Relaxed crystal structures

Gd2PBr2 (P-3m1), relaxed in r2SCAN+rVV10:
{"group": "P-3m1", "cell": {"a": 4.026, "c": 9.864}, "sites": [["Gd", "2d", "1/3", "2/3", 0.1566], ["P", "1a", 0, 0, 0], ["Br", "2d", "1/3", "2/3", 0.6589]]}

Ta4C2PS2 (P63/mmc), relaxed in r2SCAN+rVV10:
{"group": "P6_3/mmc", "cell": {"a": 3.283, "c": 28.565}, "sites": [["P", "2b", 0, 0, 0.25], ["Ta", "4f", "1/3", "2/3", 0.1898], ["C", "4f", "1/3", "2/3", 0.6494], ["Ta", "4e", 0, 0, 0.1086], ["S", "4f", "1/3", "2/3", 0.0527]]}

Ta4C2PO2 (P63/mmc), relaxed in r2SCAN+rVV10:
{"group": "P6_3/mmc", "cell": {"a": 3.177, "c": 25.704}, "sites": [["P", "2b", 0, 0, 0.25], ["Ta", "4f", "1/3", "2/3", 0.182], ["C", "4f", "1/3", "2/3", 0.6345], ["Ta", "4e", 0, 0, 0.0881], ["O", "4f", "1/3", "2/3", 0.0475]]}

Ta4C2PCl (R-3m), relaxed in r2SCAN+rVV10:
{"group": "R-3m", "cell": {"a": 3.195, "c": 77.432}, "sites": [["Ta", "6c", 0, 0, 0.3491], ["C", "6c", 0, 0, 0.0307], ["Ta", "6c", 0, 0, 0.7133], ["P", "6c", 0, 0, 0.4024], ["Ta", "6c", 0, 0, 0.7578], ["C", "6c", 0, 0, 0.1075], ["Ta", "6c", 0, 0, 0.4558], ["Cl", "6c", 0, 0, 0.1464]]}

Ta4C2PCl (P-3m1), relaxed in r2SCAN+rVV10:
{"group": "P-3m1", "cell": {"a": 3.251, "c": 25.169}, "sites": [["Ta", "2d", "1/3", "2/3", 0.0487], ["C", "2c", 0, 0, 0.0933], ["Ta", "2d", "2/3", "1/3", 0.1418], ["P", "2d", "1/3", "2/3", 0.2091], ["Ta", "2d", "2/3", "1/3", 0.2778], ["C", "2c", 0, 0, 0.3251], ["Ta", "2d", "1/3", "2/3", 0.3665], ["Cl", "2d", "2/3", "1/3", 0.4393]]}

Ta5C2PS2 (P3m1), relaxed in r2SCAN+rVV10:
{"group": "P3m1", "cell": {"a": 3.221, "c": 16.881}, "sites": [["S", "1c", "2/3", "1/3", 0.09], ["Ta", "1b", "1/3", "2/3", 0.185], ["C", "1a", 0, 0, 0.2578], ["Ta", "1c", "2/3", "1/3", 0.327], ["Ta", "1b", "1/3", "2/3", 0.4719], ["C", "1a", 0, 0, 0.54], ["Ta", "1c", "2/3", "1/3", 0.613], ["P", "1b", "1/3", "2/3", 0.7144], ["Ta", "1c", "2/3", "1/3", 0.8142], ["S", "1b", "1/3", "2/3", 0.9086]]}

Ta5C2PCl (P-3m1), relaxed in r2SCAN+rVV10:
{"group": "P-3m1", "cell": {"a": 3.172, "c": 30.368}, "sites": [["Ta", "2d", "1/3", "2/3", 0.0397], ["C", "2c", 0, 0, 0.0802], ["Ta", "2d", "2/3", "1/3", 0.1207], ["Ta", "2d", "1/3", "2/3", 0.2005], ["C", "2c", 0, 0, 0.2391], ["Ta", "2d", "2/3", "1/3", 0.2798], ["P", "2d", "1/3", "2/3", 0.3386], ["Ta", "2d", "2/3", "1/3", 0.3917], ["Cl", "2d", "1/3", "2/3", 0.45]]}

Ta9C3P2S3 (P3m1), relaxed in r2SCAN+rVV10:
{"group": "P3m1", "cell": {"a": 3.212, "c": 28.475}, "sites": [["S", "1c", "2/3", "1/3", 0.0541], ["Ta", "1b", "1/3", "2/3", 0.1101], ["P", "1c", "2/3", "1/3", 0.1697], ["Ta", "1b", "1/3", "2/3", 0.2298], ["C", "1a", 0, 0, 0.2731], ["Ta", "1c", "2/3", "1/3", 0.3139], ["Ta", "1b", "1/3", "2/3", 0.3992], ["C", "1a", 0, 0, 0.4414], ["Ta", "1c", "2/3", "1/3", 0.4838], ["Ta", "1b", "1/3", "2/3", 0.5692], ["C", "1a", 0, 0, 0.6096], ["Ta", "1c", "2/3", "1/3", 0.6512], ["S", "1b", "1/3", "2/3", 0.7134], ["Ta", "1c", "2/3", "1/3", 0.7723], ["P", "1b", "1/3", "2/3", 0.8301], ["Ta", "1c", "2/3", "1/3", 0.8903], ["S", "1b", "1/3", "2/3", 0.9464]]}

Ta4CPS (R-3m), relaxed in r2SCAN+rVV10:
{"group": "R-3m", "cell": {"a": 3.172, "c": 75.298}, "sites": [["Ta", "6c", 0, 0, 0.3492], ["C", "6c", 0, 0, 0.0323], ["Ta", "6c", 0, 0, 0.7155], ["Ta", "6c", 0, 0, 0.4135], ["P", "6c", 0, 0, 0.1022], ["Ta", "6c", 0, 0, 0.4591], ["S", "6c", 0, 0, 0.147]]}

Ta5C2PS2 (P3m1), relaxed in r2SCAN:
{"group": "P3m1", "cell": {"a": 3.23, "c": 17.141}, "sites": [["S", "1c", "2/3", "1/3", 0.0972], ["Ta", "1b", "1/3", "2/3", 0.1906], ["C", "1a", 0, 0, 0.2624], ["Ta", "1c", "2/3", "1/3", 0.3304], ["Ta", "1b", "1/3", "2/3", 0.4738], ["C", "1a", 0, 0, 0.5408], ["Ta", "1c", "2/3", "1/3", 0.6128], ["P", "1b", "1/3", "2/3", 0.7127], ["Ta", "1c", "2/3", "1/3", 0.811], ["S", "1b", "1/3", "2/3", 0.904]]}
